Relaxed surfaces of N4Ti8O8K (P-3m1)

Miller indices refer to the conventional cell with roughly a = 6.0 Å, c = 8.8 Å. A slab's termination, or an adsorbate's site, needn't be the most stable one. Unless it was free, the lattice is the bulk crystal's, which may come from another functional.

A (0001) slab (4 K, 16 N, 32 O and 32 Ti atoms), relaxed in r2SCAN:
84
Lattice="5.9451 0 0 0 10.2972 0 0 0 33.5331" pbc="T T F"
K 0 10.261 8.059
O 0 1.667 10.001
O 2.973 1.684 10.021
O 1.484 4.291 10.046
O 4.461 4.291 10.046
O 1.47 9.415 10.015
O 4.475 9.415 10.015
O 0 6.868 10.064
O 2.973 6.865 10.068
Ti 0 3.325 10.993
Ti 2.973 3.34 10.991
Ti 1.483 5.948 10.962
Ti 4.462 5.948 10.962
Ti 2.973 8.59 11.022
Ti 1.505 0.819 11.089
Ti 4.44 0.819 11.089
Ti 0 8.555 11.088
N 2.973 5.141 12.238
N 0 5.151 12.247
N 1.488 2.58 12.26
N 4.457 2.58 12.26
N 1.483 7.69 12.281
N 4.463 7.69 12.281
N 0 10.269 12.292
N 2.973 10.263 12.287
Ti 0 1.714 13.485
Ti 2.973 1.704 13.5
Ti 1.481 4.268 13.495
Ti 4.464 4.268 13.495
Ti 2.973 6.914 13.504
Ti 1.503 9.492 13.518
Ti 4.442 9.492 13.518
Ti 0 6.906 13.575
O 1.467 0.854 14.545
O 4.478 0.854 14.545
O 0 3.439 14.471
O 2.973 3.464 14.498
O 1.499 5.959 14.476
O 4.446 5.959 14.476
O 2.973 8.542 14.495
O 0 8.559 14.518
K 0 0.069 16.779
K 2.973 5.08 16.754
O 0 1.685 19.035
O 1.505 4.295 18.988
O 4.44 4.295 18.988
O 0 6.904 19.038
O 2.973 6.887 19.015
O 2.973 1.71 19.062
O 1.474 9.486 19.058
O 4.471 9.486 19.058
Ti 1.492 0.881 20.038
Ti 4.453 0.881 20.038
Ti 0 3.444 20.034
Ti 2.973 3.435 20.048
Ti 1.47 5.954 20.015
Ti 4.475 5.954 20.015
Ti 0 8.531 20.029
Ti 2.973 8.54 19.958
N 0 5.183 21.246
N 2.973 5.177 21.241
N 0 0.008 21.295
N 1.484 2.568 21.273
N 4.461 2.568 21.273
N 1.49 7.756 21.252
N 4.455 7.756 21.252
N 2.973 10.295 21.286
Ti 1.468 4.33 22.445
Ti 4.477 4.33 22.445
Ti 2.973 6.891 22.445
Ti 0 1.808 22.542
Ti 2.973 1.823 22.54
Ti 0 6.855 22.511
Ti 1.49 9.497 22.571
Ti 4.455 9.497 22.571
O 1.489 0.857 23.487
O 4.456 0.857 23.487
O 0 3.465 23.512
O 2.973 3.482 23.533
O 1.503 6.03 23.518
O 4.442 6.03 23.518
O 0 8.581 23.465
O 2.973 8.578 23.469
K 2.973 5.185 25.474

A (0001) slab (2 K, 8 N, 16 O and 16 Ti atoms), relaxed in r2SCAN with the first 17 atoms held:
42
Lattice="5.9451 0 0 -2.9725 5.1486 0 0 0 31.283" pbc="T T F"
O 0 3.432 12.244
O 1.469 0.848 12.266
O 4.476 0.848 12.266
O 2.973 3.452 12.266
K 0 0 14.516
O 0 1.696 16.767
O 2.973 1.716 16.789
O -1.503 4.3 16.767
O 1.503 4.3 16.767
Ti 0 3.432 17.744
Ti 1.497 0.864 17.776
Ti 4.449 0.864 17.776
Ti 2.973 3.421 17.776
N 0 0 19.01
N 2.973 0 19.01
N -1.486 2.574 19.01
N 1.486 2.574 19.01
O 0 1.715 7.824
O 2.973 1.716 7.823
O -1.487 4.291 7.824
O 1.487 4.291 7.824
Ti 1.488 0.859 8.758
Ti 4.457 0.859 8.758
Ti 0 3.432 8.761
Ti 2.973 3.43 8.758
N 0 0 10.02
N 2.973 0.007 10.023
N 1.492 2.571 10.023
N 4.453 2.571 10.023
Ti 0 1.726 11.259
Ti 2.973 1.716 11.29
Ti -1.478 4.286 11.259
Ti 1.478 4.286 11.259
Ti 0 1.735 20.224
Ti -1.47 4.281 20.224
Ti 1.47 4.281 20.224
Ti 2.973 1.716 20.269
O 1.47 0.849 21.279
O 4.475 0.849 21.279
O 0 3.432 21.258
O 2.973 3.451 21.279
K 0 0 23.198
